Relaxed structures: Fd-3m Ca2Nb2O7(110) on F-43m AlP(110)

1 cell of Ca2Nb2O7(110) on 4 of AlP(110), with [1-10] along [1-10]; the film is strained by +4.9% and +4.9% in the plane and −2.5% along its normal. The learned potential PET-MAD placed the film on the substrate, for up to three pairs of terminations. DFT then relaxed up to 6 Å on each side of the interface, with the rest of the substrate held and the rest of the film rigid, and the same atoms of each slab alone.

The interface (40 Al, 20 Ca, 20 Nb, 70 O and 40 P atoms), relaxed in r2SCAN+rVV10:
190
Lattice="7.7267 0 0 0 10.9272 0 0 0 51.84" pbc="T T F"
P 3.858 1.223 6.704
P 7.722 1.223 6.704
P 3.858 6.686 6.704
P 7.722 6.686 6.704
Al 1.927 2.326 7.312
Al 5.791 2.326 7.312
Al 1.927 7.79 7.312
Al 5.791 7.79 7.312
Al 3.863 0.003 8.727
Al 7.726 0.003 8.727
Al 3.863 5.467 8.727
Al 7.726 5.467 8.727
P 1.93 4.099 8.821
P 5.793 4.099 8.821
P 1.93 9.562 8.821
P 5.793 9.562 8.821
P 0 1.342 10.72
P 3.863 1.342 10.72
P 0 6.806 10.72
P 3.863 6.806 10.72
Al 1.933 2.717 10.759
Al 5.796 2.717 10.759
Al 1.933 8.181 10.759
Al 5.796 8.181 10.759
Al 0 0 12.666
Al 3.863 0 12.666
P 1.932 4.098 12.666
P 5.795 4.098 12.666
Al 0 5.464 12.666
Al 3.863 5.464 12.666
P 1.932 9.561 12.666
P 5.795 9.561 12.666
P 0 1.366 14.598
P 3.863 1.366 14.598
Al 1.932 2.732 14.598
Al 5.795 2.732 14.598
P 0 6.83 14.598
P 3.863 6.83 14.598
Al 1.932 8.195 14.598
Al 5.795 8.195 14.598
Al 0 0 16.53
Al 3.863 0 16.53
P 1.932 4.098 16.53
P 5.795 4.098 16.53
Al 0 5.464 16.53
Al 3.863 5.464 16.53
P 1.932 9.561 16.53
P 5.795 9.561 16.53
P 0 1.366 18.462
P 3.863 1.366 18.462
Al 1.932 2.732 18.462
Al 5.795 2.732 18.462
P 0 6.83 18.462
P 3.863 6.83 18.462
Al 1.932 8.195 18.462
Al 5.795 8.195 18.462
P 1.933 4.131 20.38
P 5.797 4.076 20.412
Al 3.89 5.481 20.383
Al 7.703 5.482 20.382
P 1.931 9.525 20.409
P 5.794 9.513 20.444
Al 3.87 10.89 20.374
Al 7.719 10.891 20.376
Al 1.928 2.646 22.216
P 0.006 1.305 22.311
P 3.856 1.309 22.304
Al 5.793 2.651 22.324
P 3.896 6.881 22.323
P 7.696 6.881 22.323
Al 1.934 8.229 22.424
Al 5.798 8.348 22.562
Al 3.878 5.097 23.766
Al 7.684 5.095 23.762
P 1.918 3.947 24.233
Al 0.143 10.781 24.219
Al 3.756 10.779 24.204
P 5.78 3.957 24.358
P 1.947 9.317 24.441
P 5.807 9.634 24.551
O 0.487 1.072 25.539
O 3.385 1.061 25.521
Nb 1.97 2.072 26.2
Ca 6.066 1.937 26.523
O 0.389 3.375 26.83
O 3.398 3.436 26.822
O 1.952 1.387 28.021
O 5.873 0.457 28.109
O 5.828 8.233 28.15
Ca 4.003 9.823 28.083
O 5.815 3.748 28.226
Ca 7.721 9.795 28.175
Nb 3.975 4.231 28.392
Nb 0.252 4.321 28.423
O 1.966 5.058 28.436
O 2.012 8.954 28.443
O 4.368 5.972 29.236
O 7.217 5.922 29.255
O 0.428 3.037 29.732
O 3.534 3.023 29.689
Nb 5.819 7.234 29.653
Ca 2.026 7.171 29.77
Nb 1.92 1.478 29.953
Ca 5.787 1.7 30.006
O 0.531 0.297 30.285
O 3.415 0.29 30.28
O 7.303 8.583 30.312
O 4.348 8.549 30.356
Nb 3.707 9.762 31.637
O 2.013 2.367 31.68
O 5.776 3.135 31.744
O 1.924 5.756 31.656
O 5.854 6.596 31.661
O 1.96 9.179 31.74
Nb 7.523 9.792 31.743
O 5.831 10.629 31.705
Ca 7.634 4.519 31.815
Ca 3.762 4.331 31.872
O 0.511 0.309 33.107
O 3.402 0.298 33.089
O 4.32 8.502 33.118
O 7.258 8.532 33.091
Nb 1.96 1.477 33.411
Ca 5.825 1.623 33.462
Ca 1.863 7.125 33.485
Nb 5.587 7.181 33.484
O 0.474 3.049 33.895
O 3.421 3.053 33.897
O 7.299 5.744 33.888
O 4.377 5.798 33.937
Nb 0.087 4.436 35.092
Ca 7.648 9.748 35.246
O 5.797 0.257 35.278
O 2.024 1.026 35.314
O 5.794 3.704 35.29
Nb 3.91 4.232 35.27
O 1.935 5.096 35.287
O 5.873 7.889 35.314
O 1.926 8.52 35.282
Ca 3.847 9.872 35.263
O 0.456 3.038 36.709
O 3.395 3.068 36.682
O 4.374 5.773 36.697
O 7.265 5.762 36.68
Nb 5.824 6.94 37.002
Nb 1.724 1.717 37.075
Ca 5.727 1.661 37.075
Ca 1.962 7.087 37.053
O 0.513 0.334 37.528
O 3.435 0.28 37.479
O 4.337 8.512 37.485
O 7.284 8.516 37.487
Nb 3.95 9.899 38.683
Ca 3.785 4.284 38.837
O 2.01 2.426 38.905
O 5.789 3.056 38.872
Ca 7.711 4.408 38.854
O 1.934 5.72 38.869
O 5.888 6.489 38.905
O 1.931 9.167 38.88
Nb 0.047 9.696 38.861
O 5.798 10.559 38.877
O 3.392 0.295 40.249
O 0.476 0.334 40.305
O 4.324 8.53 40.251
O 7.283 8.566 40.276
Nb 1.96 1.452 40.584
Ca 5.891 1.623 40.569
Ca 2.035 7.18 40.751
Nb 5.686 7.281 40.901
O 0.402 3.013 40.958
O 3.486 3.022 40.952
O 7.142 5.857 41.333
O 4.313 5.935 41.361
Nb 0.211 4.354 42.236
O 1.912 5.098 42.155
O 1.944 8.884 42.208
Ca 3.939 9.866 42.24
Nb 3.908 4.216 42.287
Ca 7.671 9.841 42.4
O 5.809 0.409 42.463
O 2.12 1.141 42.481
O 5.742 3.715 42.504
O 5.824 8.218 42.453
O 3.246 3.515 43.85
O 0.384 3.451 43.895
Ca 6.086 1.872 44.028
Nb 1.858 1.858 44.236
O 0.349 0.888 44.635
O 3.189 1.146 45.15

The strained slab of Fd-3m Ca2Nb2O7(110) alone (20 Ca, 20 Nb and 70 O atoms), relaxed in r2SCAN+rVV10:
110
Lattice="7.7267 0 0 0 10.9272 0 0 0 33.6" pbc="T T F"
O 0.747 1.123 6.951
O 3.633 0.783 7.557
Nb 2.16 1.797 7.834
Ca 6.302 1.823 7.973
O 3.31 3.512 8.104
O 0.422 3.386 8.253
Ca 3.985 10.009 9.509
O 6.046 0.468 9.596
O 1.798 1.155 9.588
O 5.776 3.728 9.561
O 5.821 8.288 9.6
Nb 3.937 4.229 9.723
Nb 0.253 4.307 9.824
O 2.085 8.934 9.842
Ca 0.097 9.862 9.786
O 1.962 5.066 9.883
O 7.185 5.922 10.646
O 4.381 5.952 10.597
O 3.506 2.997 11.018
Nb 5.817 7.241 11.069
O 0.424 3.031 11.162
Ca 2.111 7.162 11.198
Nb 1.915 1.504 11.485
Ca 5.769 1.74 11.454
O 0.555 0.298 11.85
O 3.437 0.313 11.751
O 4.336 8.528 11.826
O 7.307 8.584 11.773
O 1.934 5.77 13.104
O 5.84 6.6 13.108
Nb 3.712 9.753 13.094
O 2.037 2.436 13.166
O 5.768 3.148 13.194
O 1.965 9.179 13.201
Nb 7.512 9.79 13.213
O 5.821 10.627 13.174
Ca 3.765 4.35 13.323
Ca 7.627 4.553 13.256
O 0.513 0.308 14.572
O 3.404 0.297 14.555
O 4.322 8.5 14.583
O 7.26 8.53 14.556
Nb 1.962 1.475 14.876
Ca 5.827 1.622 14.928
Nb 5.589 7.179 14.949
Ca 1.865 7.124 14.95
O 0.476 3.047 15.36
O 3.423 3.051 15.362
O 7.301 5.742 15.354
O 4.379 5.796 15.402
Nb 0.089 4.434 16.557
O 5.799 0.255 16.743
Nb 3.912 4.231 16.735
O 1.928 8.518 16.747
Ca 7.65 9.746 16.711
Ca 3.85 9.87 16.729
O 2.027 1.024 16.78
O 5.796 3.702 16.755
O 1.937 5.094 16.752
O 5.875 7.888 16.78
O 3.397 3.067 18.147
O 7.267 5.761 18.145
O 0.458 3.037 18.174
O 4.377 5.771 18.163
Nb 1.726 1.716 18.54
Ca 5.729 1.66 18.541
Nb 5.826 6.939 18.467
Ca 1.964 7.085 18.518
O 3.438 0.278 18.944
O 0.515 0.333 18.993
O 4.339 8.511 18.951
O 7.286 8.515 18.952
Nb 3.953 9.898 20.148
O 5.791 3.055 20.337
Ca 3.787 4.282 20.302
Ca 7.713 4.407 20.319
O 1.936 5.719 20.334
O 1.933 9.166 20.346
Nb 0.049 9.694 20.326
O 5.8 10.558 20.343
O 2.012 2.424 20.37
O 5.89 6.488 20.37
O 3.395 0.293 21.714
O 4.326 8.528 21.716
O 7.286 8.565 21.741
O 0.479 0.333 21.77
Nb 1.962 1.45 22.049
Ca 5.893 1.622 22.034
Ca 2.037 7.179 22.216
O 0.404 3.011 22.423
O 3.488 3.02 22.417
Nb 5.688 7.279 22.367
O 4.316 5.934 22.826
O 7.144 5.856 22.798
O 1.914 5.096 23.62
Nb 0.213 4.353 23.701
O 1.946 8.882 23.673
Ca 3.942 9.865 23.705
Nb 3.91 4.215 23.752
O 5.812 0.407 23.928
O 2.122 1.139 23.946
O 5.826 8.216 23.919
Ca 7.673 9.839 23.865
O 5.745 3.713 23.969
O 3.248 3.513 25.315
O 0.386 3.449 25.36
Ca 6.088 1.871 25.493
Nb 1.86 1.856 25.702
O 0.352 0.886 26.1
O 3.191 1.144 26.615
